Relaxed surfaces of Na2CuO2 (Immm)

Miller indices refer to the conventional cell with roughly a = 3.0 Å, b = 4.5 Å, c = 9.5 Å. A slab's termination, or an adsorbate's site, needn't be the most stable one. Unless it was free, the lattice is the bulk crystal's, which may come from another functional.

A (103) slab (20 Cu, 40 Na and 40 O atoms), relaxed in r2SCAN:
100
Lattice="9.4174 0 0 3.3655 12.5503 0 0 0 24.0256" pbc="T T F"
Na 6.181 0.098 7.264
Na 9.378 3.238 7.263
Na 3.155 6.373 7.264
Na 6.352 9.514 7.263
O 4.472 1.839 7.44
O 7.668 4.977 7.442
O 10.863 8.114 7.44
O 4.642 11.253 7.442
Na 6.472 2.999 7.563
Na 9.669 6.134 7.559
Na 3.446 9.274 7.563
Na 6.643 12.41 7.559
O 8.129 1.313 7.819
Cu 3.234 3.099 7.835
O 1.908 4.449 7.819
Cu 6.428 6.239 7.832
O 5.103 7.588 7.819
Cu 9.625 9.374 7.835
O 8.299 10.724 7.819
Cu 3.402 12.514 7.832
O 9.38 0.04 9.746
Na 4.824 1.485 9.674
O 3.159 3.175 9.746
Na 8.015 4.62 9.674
O 6.354 6.315 9.746
Na 11.215 7.76 9.674
O 9.55 9.45 9.746
Na 4.989 10.895 9.674
Cu 8.03 1.412 9.827
Cu 1.806 4.551 9.833
Cu 5.004 7.687 9.827
Cu 8.197 10.826 9.833
Na 1.913 1.25 9.936
Na 5.108 4.386 9.936
Na 8.304 7.525 9.936
Na 11.499 10.661 9.936
O 6.692 2.776 10.02
O 9.887 5.913 10.014
O 3.666 9.051 10.02
O 6.861 12.188 10.014
O 8 1.441 11.806
O 1.783 4.574 11.807
O 4.974 7.716 11.806
O 8.174 10.849 11.807
Cu 6.655 2.809 12.02
Na 3.408 2.917 11.969
Cu 9.859 5.939 12.006
Na 6.605 6.059 11.971
Cu 3.629 9.084 12.02
Na 9.8 9.192 11.969
Cu 6.833 12.214 12.006
Na 3.579 12.334 11.971
Na 9.909 2.689 12.055
Na 3.688 5.832 12.057
Na 6.883 8.964 12.055
Na 10.08 12.107 12.057
O 2.123 1.032 12.22
O 5.314 4.175 12.219
O 8.514 7.307 12.22
O 11.705 10.45 12.219
O 6.627 2.835 14.012
O 9.822 5.973 14.006
O 3.601 9.11 14.012
O 6.796 12.248 14.006
Na 8.21 1.223 14.09
Na 1.989 4.362 14.09
Na 5.184 7.498 14.09
Na 8.38 10.637 14.09
Cu 2.092 1.061 14.199
Cu 5.291 4.197 14.192
Cu 8.484 7.336 14.199
Cu 11.682 10.472 14.192
O 0.743 2.433 14.279
O 3.938 5.574 14.279
O 7.134 8.708 14.279
O 10.329 11.849 14.279
Na 5.299 0.988 14.351
Na 8.499 4.128 14.351
Na 2.273 7.263 14.351
Na 5.473 10.403 14.351
O 1.993 1.16 16.206
Cu 10.085 2.509 16.193
O 5.188 4.299 16.207
Cu 3.863 5.649 16.191
O 8.385 7.436 16.206
Cu 7.059 8.785 16.193
O 11.58 10.575 16.207
Cu 10.254 11.924 16.191
Na 6.845 2.614 16.467
Na 10.042 5.749 16.463
Na 3.819 8.889 16.467
Na 7.016 12.024 16.463
O 5.651 0.634 16.586
O 8.846 3.771 16.584
O 2.625 6.909 16.586
O 5.82 10.046 16.584
Na 3.942 2.375 16.762
Na 7.136 5.51 16.762
Na 10.333 8.65 16.762
Na 4.11 11.785 16.762

A (101) slab (16 Cu, 32 Na and 32 O atoms), relaxed in r2SCAN with the first 32 atoms held:
80
Lattice="5.5895 0 0 1.5895 16.4127 0 0 0 25.218" pbc="T T F"
O 3.293 1.002 10.385
O 5.081 5.108 10.383
O 1.293 9.208 10.385
O 3.081 13.315 10.383
O 5.562 0.01 11.128
O 1.774 4.11 11.13
O 3.562 8.216 11.128
O 5.364 12.316 11.13
Na 1.348 1.849 11.283
Na 3.144 5.958 11.286
Na 4.937 10.055 11.283
Na 6.733 14.164 11.286
Cu 4.038 0.675 12.173
Cu 5.837 4.777 12.158
Cu 2.038 8.881 12.173
Cu 3.837 12.983 12.158
Na 2.939 3.603 13.048
Na 4.732 7.7 13.045
Na 6.528 11.809 13.048
Na 2.732 15.907 13.045
O 2.512 1.342 13.201
O 4.313 5.442 13.203
O 6.101 9.549 13.201
O 2.313 13.649 13.203
O 4.795 0.344 13.948
O 0.993 4.45 13.945
O 2.795 8.55 13.948
O 4.582 12.656 13.945
Na 0.575 2.192 14.103
Na 2.368 6.289 14.101
Na 4.164 10.398 14.103
Na 5.957 14.496 14.101
Na 4.383 2.969 7.359
Na 6.177 7.074 7.359
Na 2.383 11.175 7.359
Na 4.177 15.28 7.359
O 3.909 0.733 7.837
O 5.704 4.835 7.838
O 1.909 8.94 7.837
O 3.704 13.041 7.838
Na 1.907 1.608 8.33
Na 3.702 5.711 8.332
Na 5.496 9.814 8.33
Na 1.702 13.918 8.332
O 2.425 3.825 8.504
O 4.221 7.928 8.504
O 6.014 12.032 8.504
O 2.221 16.135 8.504
Cu 4.764 0.359 9.382
Cu 0.969 4.462 9.382
Cu 2.764 8.565 9.382
Cu 4.558 12.668 9.382
Na 3.73 3.253 10.183
Na 5.526 7.359 10.183
Na 1.73 11.46 10.183
Na 3.526 15.566 10.183
Cu 3.304 0.996 14.89
Cu 5.096 5.1 14.895
Cu 1.304 9.202 14.89
Cu 3.096 13.306 14.895
O 2.039 1.549 16.155
O 3.832 5.652 16.159
O 5.629 9.755 16.155
O 1.832 13.858 16.159
Na 2.289 3.882 16.278
Na 4.085 7.986 16.277
Na 5.879 12.089 16.278
Na 2.085 16.192 16.277
Cu 3.427 0.942 17.193
Cu 5.22 5.045 17.196
Cu 1.427 9.149 17.193
Cu 3.22 13.251 17.197
O 4.805 0.34 18.048
O 1.01 4.442 18.049
O 2.805 8.546 18.047
O 4.6 12.648 18.049
Na 0.54 2.203 18.223
Na 2.334 6.307 18.221
Na 4.13 10.41 18.223
Na 5.924 14.514 18.221

A (011) slab (12 Cu, 24 Na and 24 O atoms), relaxed in r2SCAN:
60
Lattice="5.5895 0 0 2.4913 11.3507 0 0 0 25.5212" pbc="T T F"
Na 0.519 1.666 7.537
Na 5.338 4.509 7.534
Na 4.56 7.342 7.537
Na 3.789 10.184 7.534
O 2.337 0.64 8.21
O 1.554 3.475 8.213
O 6.378 6.315 8.21
O 5.594 9.15 8.213
Cu 3.101 2.381 8.676
Cu 2.331 5.204 8.675
Cu 7.142 8.056 8.676
Cu 6.372 10.879 8.675
O 4.639 1.268 9.201
O 3.872 4.107 9.203
O 3.09 6.943 9.201
O 2.323 9.783 9.203
Na 0.955 0.265 10.013
Na 5.768 3.099 10.019
Na 4.995 5.94 10.013
Na 4.219 8.774 10.019
Na 4.138 1.133 11.467
Na 3.363 3.968 11.47
Na 2.589 6.809 11.467
Na 7.403 9.643 11.47
O 0.463 0.13 12.248
O 4.503 5.805 12.248
O 5.284 2.969 12.253
O 3.735 8.645 12.253
Cu 1.228 1.855 12.76
Cu 6.038 4.708 12.761
Cu 5.268 7.53 12.76
Cu 4.489 10.383 12.761
O 2.763 0.758 13.273
O 1.982 3.594 13.268
O 6.803 6.433 13.273
O 6.022 9.269 13.268
Na 3.903 2.595 14.051
Na 3.128 5.429 14.055
Na 2.354 8.27 14.051
Na 7.168 11.105 14.055
Na 2.271 0.623 15.508
Na 1.498 3.464 15.502
Na 6.311 6.298 15.508
Na 5.539 9.139 15.502
O 3.394 2.455 16.318
O 2.626 5.295 16.32
O 1.845 8.131 16.318
O 6.667 10.97 16.32
Cu 4.935 1.359 16.846
Cu 4.164 4.182 16.846
Cu 3.386 7.035 16.846
Cu 2.615 9.857 16.846
O 0.888 0.248 17.311
O 5.712 3.088 17.308
O 4.929 5.923 17.311
O 4.163 8.763 17.308
Na 1.928 2.054 17.987
Na 1.157 4.896 17.984
Na 5.969 7.73 17.987
Na 5.197 10.572 17.984
